Relaxed structures: Immm V3B4(001) on P-4m2 AlInP2(100) [zincblende (110)]

8 cells of V3B4(001) on 3 of AlInP2(100), with [100] along [001]; the film is strained by −0.7% and −4.2% in the plane and +0.9% along its normal. The learned potential PET-MAD placed the film on the substrate, for up to three pairs of terminations. DFT then relaxed up to 6 Å on each side of the interface, with the rest of the substrate held and the rest of the film rigid, and the same atoms of each slab alone.

The interface (15 Al, 64 B, 15 In, 30 P and 48 V atoms), relaxed in r2SCAN+rVV10:
172
Lattice="0 5.688 0 -11.9988 0 0 0 0 44.8" pbc="T T F"
P -10.004 3.938 6.678
P -6.004 3.938 6.678
P -2.005 3.938 6.678
In -8.005 5.266 7.261
In -4.005 5.266 7.261
In -0.006 5.266 7.261
P -8 1.528 8.816
P -4 1.528 8.816
P 0 1.528 8.816
Al -9.998 2.82 8.767
Al -5.999 2.82 8.767
Al -1.999 2.82 8.767
P -9.998 4.105 10.809
P -5.998 4.105 10.809
P -1.999 4.105 10.809
In -11.997 5.67 10.857
In -7.997 5.67 10.857
In -3.997 5.67 10.857
P -7.999 1.55 12.824
P -4 1.55 12.824
P 0 1.55 12.824
Al -9.999 2.844 12.824
Al -5.999 2.844 12.824
Al -2 2.844 12.824
In -7.999 0 14.824
In -4 0 14.824
In 0 0 14.824
P -9.999 4.138 14.824
P -5.999 4.138 14.824
P -2 4.138 14.824
P -7.999 1.55 16.824
P -4 1.55 16.824
P 0 1.55 16.824
Al -9.999 2.844 16.824
Al -5.999 2.844 16.824
Al -2 2.844 16.824
In -7.999 0 18.824
In -4 0 18.824
In 0 0 18.824
P -9.999 4.138 18.824
P -5.999 4.138 18.824
P -2 4.138 18.824
P -11.973 1.623 20.78
P -8.019 1.623 20.781
Al -5.982 2.803 20.8
Al -2.011 2.804 20.8
P -3.996 1.467 20.897
Al -9.996 2.946 20.856
In -7.87 0.101 22.744
In -0.119 0.101 22.742
P -6.061 4.01 22.811
P -1.927 4.009 22.813
P -9.994 4.367 22.76
In -3.994 5.531 22.91
Al -6.958 3.493 24.981
Al -1.023 3.493 24.981
Al -9.99 3.565 25.003
P -7.187 0.787 25.201
P -0.793 0.787 25.201
P -3.99 0.747 25.294
V -5.473 2.111 26.646
V -2.507 2.111 26.646
V -11.474 2.144 26.681
V -8.505 2.144 26.682
V -11.492 5.025 26.689
V -8.486 5.025 26.689
V -5.479 5.042 26.655
V -2.501 5.042 26.655
B -9.989 3.588 27.343
B -6.995 3.579 27.321
B -3.99 3.579 27.325
B -0.984 3.579 27.321
B -9.989 0.738 27.362
B -6.97 0.741 27.408
B -3.99 0.732 27.446
B -1.009 0.741 27.408
B -9.989 2.164 28.294
B -6.99 2.172 28.277
B -3.99 2.174 28.295
B -0.99 2.172 28.277
B -9.989 5.004 28.291
B -6.988 4.992 28.273
B -3.99 4.984 28.294
B -0.992 4.992 28.273
V -11.486 0.738 29.174
V -8.492 0.738 29.174
V -5.488 0.738 29.167
V -2.491 0.738 29.167
V -11.488 3.581 29.155
V -8.49 3.581 29.155
V -5.489 3.58 29.154
V -2.491 3.58 29.154
B -9.989 2.161 30.028
B -6.986 2.163 30.019
B -3.99 2.164 30.027
B -0.993 2.163 30.019
B -9.989 5.003 30.027
B -6.986 5.001 30.018
B -3.99 4.999 30.026
B -0.994 5.001 30.018
B -9.989 0.738 30.978
B -6.99 0.738 30.973
B -3.99 0.738 30.977
B -0.99 0.738 30.973
B -9.989 3.582 30.98
B -6.988 3.582 30.977
B -3.99 3.582 30.98
B -0.991 3.582 30.977
V -11.489 2.16 31.649
V -8.489 2.16 31.649
V -5.489 2.16 31.649
V -2.49 2.16 31.649
V -11.489 5.004 31.649
V -8.489 5.004 31.649
V -5.489 5.004 31.649
V -2.49 5.004 31.649
V -9.99 0.738 33.299
V -6.99 0.738 33.299
V -3.991 0.738 33.299
V -0.991 0.738 33.299
V -9.99 3.582 33.299
V -6.99 3.582 33.299
V -3.991 3.582 33.299
V -0.991 3.582 33.299
B -11.49 2.159 33.973
B -8.49 2.159 33.973
B -5.49 2.159 33.973
B -2.49 2.159 33.973
B -11.49 5.003 33.973
B -8.49 5.003 33.973
B -5.49 5.003 33.973
B -2.49 5.003 33.973
B -11.49 0.737 34.921
B -8.49 0.737 34.921
B -5.49 0.737 34.921
B -2.491 0.737 34.921
B -11.49 3.581 34.921
B -8.49 3.581 34.921
B -5.49 3.581 34.921
B -2.491 3.581 34.921
V -9.989 2.16 35.752
V -6.989 2.16 35.752
V -3.989 2.16 35.752
V -0.99 2.16 35.752
V -9.989 5.004 35.752
V -6.989 5.004 35.752
V -3.989 5.004 35.752
V -0.99 5.004 35.752
B -11.49 0.738 36.654
B -8.491 0.738 36.654
B -5.491 0.738 36.654
B -2.491 0.738 36.654
B -11.49 3.582 36.654
B -8.491 3.582 36.654
B -5.491 3.582 36.654
B -2.491 3.582 36.654
B -11.492 2.158 37.646
B -8.493 2.158 37.646
B -5.493 2.158 37.646
B -2.493 2.158 37.646
B -11.492 5.002 37.646
B -8.493 5.002 37.646
B -5.493 5.002 37.646
B -2.493 5.002 37.646
V -9.993 0.738 38.167
V -6.993 0.738 38.167
V -3.994 0.738 38.167
V -0.994 0.738 38.167
V -9.993 3.582 38.167
V -6.993 3.582 38.167
V -3.994 3.582 38.167
V -0.994 3.582 38.167

The strained slab of Immm V3B4(001) alone (64 B and 48 V atoms), relaxed in r2SCAN+rVV10:
112
Lattice="0 5.688 0 -11.9988 0 0 0 0 25.6" pbc="T T F"
V -11.488 2.173 7.071
V -8.488 2.173 7.071
V -5.488 2.173 7.071
V -2.488 2.173 7.071
V -11.488 5.018 7.071
V -8.488 5.018 7.071
V -5.488 5.018 7.071
V -2.488 5.018 7.071
B -9.987 0.751 7.638
B -6.988 0.751 7.638
B -3.988 0.751 7.638
B -0.988 0.751 7.638
B -9.987 3.595 7.638
B -6.988 3.595 7.638
B -3.988 3.595 7.638
B -0.988 3.595 7.638
B -9.987 2.173 8.597
B -6.987 2.173 8.597
B -3.987 2.173 8.597
B -0.988 2.173 8.597
B -9.987 5.017 8.597
B -6.987 5.017 8.597
B -3.987 5.017 8.597
B -0.988 5.017 8.597
V -11.486 0.751 9.494
V -8.487 0.751 9.494
V -5.487 0.751 9.494
V -2.487 0.751 9.494
V -11.486 3.595 9.494
V -8.487 3.595 9.494
V -5.487 3.595 9.494
V -2.487 3.595 9.494
B -9.987 2.173 10.344
B -6.987 2.173 10.344
B -3.987 2.173 10.344
B -0.988 2.173 10.344
B -9.987 5.017 10.344
B -6.987 5.017 10.344
B -3.987 5.017 10.344
B -0.988 5.017 10.344
B -9.987 0.751 11.295
B -6.987 0.751 11.295
B -3.987 0.751 11.295
B -0.988 0.751 11.295
B -9.987 3.595 11.295
B -6.987 3.595 11.295
B -3.987 3.595 11.295
B -0.988 3.595 11.295
V -11.487 2.173 11.972
V -8.487 2.173 11.972
V -5.487 2.173 11.972
V -2.487 2.173 11.972
V -11.487 5.017 11.972
V -8.487 5.017 11.972
V -5.487 5.017 11.972
V -2.487 5.017 11.972
V -9.988 0.751 13.622
V -6.988 0.751 13.622
V -3.988 0.751 13.622
V -0.988 0.751 13.622
V -9.988 3.595 13.622
V -6.988 3.595 13.622
V -3.988 3.595 13.622
V -0.988 3.595 13.622
B -11.487 2.173 14.297
B -8.488 2.173 14.297
B -5.488 2.173 14.297
B -2.488 2.173 14.297
B -11.487 5.017 14.297
B -8.488 5.017 14.297
B -5.488 5.017 14.297
B -2.488 5.017 14.297
B -11.487 0.751 15.244
B -8.488 0.751 15.244
B -5.488 0.751 15.244
B -2.488 0.751 15.244
B -11.487 3.595 15.244
B -8.488 3.595 15.244
B -5.488 3.595 15.244
B -2.488 3.595 15.244
V -9.986 2.173 16.075
V -6.987 2.173 16.075
V -3.987 2.173 16.075
V -0.987 2.173 16.075
V -9.986 5.017 16.075
V -6.987 5.017 16.075
V -3.987 5.017 16.075
V -0.987 5.017 16.075
B -11.488 0.751 16.978
B -8.488 0.751 16.978
B -5.489 0.751 16.978
B -2.489 0.751 16.978
B -11.488 3.595 16.978
B -8.488 3.595 16.978
B -5.489 3.595 16.978
B -2.489 3.595 16.978
B -11.49 2.171 17.97
B -8.49 2.171 17.97
B -5.49 2.171 17.97
B -2.491 2.171 17.97
B -11.49 5.015 17.97
B -8.49 5.015 17.97
B -5.49 5.015 17.97
B -2.491 5.015 17.97
V -9.991 0.751 18.49
V -6.991 0.751 18.49
V -3.991 0.751 18.49
V -0.991 0.751 18.49
V -9.991 3.595 18.49
V -6.991 3.595 18.49
V -3.991 3.595 18.49
V -0.991 3.595 18.49

The interface (15 Al, 64 B, 15 In, 30 P and 48 V atoms), relaxed in r2SCAN+rVV10:
172
Lattice="0 5.688 0 -11.9988 0 0 0 0 44.8" pbc="T T F"
P -8.002 1.447 6.562
P -4.002 1.447 6.562
P -0.003 1.447 6.562
Al -10.001 2.474 7.236
Al -6.002 2.474 7.236
Al -2.002 2.474 7.236
In -11.997 0.021 8.687
In -7.998 0.021 8.687
In -3.998 0.021 8.687
P -9.999 4.163 8.854
P -5.999 4.163 8.854
P -2 4.163 8.854
P -7.998 1.526 10.774
P -3.999 1.526 10.774
P 0.001 1.526 10.774
Al -9.998 2.829 10.831
Al -5.998 2.829 10.831
Al -1.999 2.829 10.831
In -7.999 0 12.803
In -4 0 12.803
In 0 0 12.803
P -9.999 4.138 12.803
P -5.999 4.138 12.803
P -2 4.138 12.803
P -7.999 1.55 14.803
P -4 1.55 14.803
P 0 1.55 14.803
Al -9.999 2.844 14.803
Al -5.999 2.844 14.803
Al -2 2.844 14.803
In -7.999 0 16.803
In -4 0 16.803
In 0 0 16.803
P -9.999 4.138 16.803
P -5.999 4.138 16.803
P -2 4.138 16.803
P -7.999 1.55 18.802
P -4 1.55 18.802
P 0 1.55 18.802
Al -9.999 2.844 18.802
Al -5.999 2.844 18.802
Al -2 2.844 18.802
In -11.963 5.601 20.721
In -8.038 5.601 20.72
P -5.968 4.203 20.796
P -2.034 4.203 20.796
In -4.001 0.12 20.876
P -10.001 4.028 20.875
P -7.966 1.485 22.658
P -0.038 1.485 22.659
P -4.002 1.83 22.78
Al -6.124 2.94 22.796
Al -1.88 2.94 22.796
Al -10.002 2.718 22.94
In -7.21 0.449 24.817
In -0.799 0.448 24.816
In -4.004 0.428 24.854
P -6.718 3.408 25.223
P -1.289 3.407 25.224
P -10.003 3.424 25.259
V -11.489 2.036 26.732
V -8.517 2.036 26.732
V -11.486 4.734 26.723
V -8.521 4.734 26.723
V -5.521 1.988 26.803
V -2.487 1.988 26.804
V -5.501 4.79 26.78
V -2.507 4.79 26.78
B -10.003 0.543 27.41
B -7.008 0.544 27.451
B -1 0.544 27.451
B -4.004 0.553 27.459
B -10.003 3.384 27.538
B -7.015 3.391 27.52
B -4.004 3.389 27.462
B -0.993 3.391 27.52
B -10.003 1.946 28.38
B -7.009 1.957 28.379
B -4.004 1.969 28.393
B -0.999 1.957 28.379
B -10.003 4.826 28.381
B -7.011 4.821 28.379
B -4.004 4.813 28.39
B -0.997 4.821 28.379
V -11.502 0.542 29.25
V -8.505 0.542 29.25
V -5.504 0.542 29.265
V -2.504 0.542 29.265
V -11.503 3.387 29.269
V -8.504 3.387 29.269
V -5.502 3.389 29.274
V -2.506 3.389 29.274
B -10.003 1.961 30.121
B -7.008 1.964 30.123
B -4.004 1.966 30.13
B -0.999 1.964 30.123
B -10.003 4.814 30.123
B -7.009 4.813 30.123
B -4.004 4.811 30.129
B -0.999 4.813 30.123
B -10.003 0.544 31.079
B -7.005 0.544 31.079
B -4.004 0.544 31.081
B -1.003 0.544 31.079
B -10.003 3.387 31.073
B -7.004 3.388 31.076
B -4.004 3.389 31.08
B -1.004 3.388 31.075
V -11.503 1.966 31.75
V -8.504 1.966 31.75
V -5.504 1.966 31.75
V -2.504 1.966 31.75
V -11.503 4.81 31.75
V -8.504 4.81 31.75
V -5.504 4.81 31.75
V -2.504 4.81 31.75
V -10.004 0.544 33.4
V -7.004 0.544 33.4
V -4.005 0.544 33.4
V -1.005 0.544 33.4
V -10.004 3.388 33.4
V -7.004 3.388 33.4
V -4.005 3.388 33.4
V -1.005 3.388 33.4
B -11.504 1.966 34.074
B -8.504 1.966 34.074
B -5.504 1.966 34.074
B -2.505 1.966 34.074
B -11.504 4.809 34.074
B -8.504 4.809 34.074
B -5.504 4.809 34.074
B -2.505 4.809 34.074
B -11.504 0.543 35.022
B -8.504 0.543 35.022
B -5.505 0.543 35.022
B -2.505 0.543 35.022
B -11.504 3.387 35.022
B -8.504 3.387 35.022
B -5.505 3.387 35.022
B -2.505 3.387 35.022
V -10.003 1.966 35.853
V -7.003 1.966 35.853
V -4.004 1.966 35.853
V -1.004 1.966 35.853
V -10.003 4.81 35.853
V -7.003 4.81 35.853
V -4.004 4.81 35.853
V -1.004 4.81 35.853
B -11.505 0.544 36.755
B -8.505 0.544 36.755
B -5.505 0.544 36.755
B -2.505 0.544 36.755
B -11.505 3.388 36.755
B -8.505 3.388 36.755
B -5.505 3.388 36.755
B -2.505 3.388 36.755
B -11.507 1.964 37.748
B -8.507 1.964 37.748
B -5.507 1.964 37.748
B -2.507 1.964 37.748
B -11.507 4.808 37.748
B -8.507 4.808 37.748
B -5.507 4.808 37.748
B -2.507 4.808 37.748
V -10.007 0.544 38.268
V -7.007 0.544 38.268
V -4.008 0.544 38.268
V -1.008 0.544 38.268
V -10.007 3.388 38.268
V -7.007 3.388 38.268
V -4.008 3.388 38.268
V -1.008 3.388 38.268
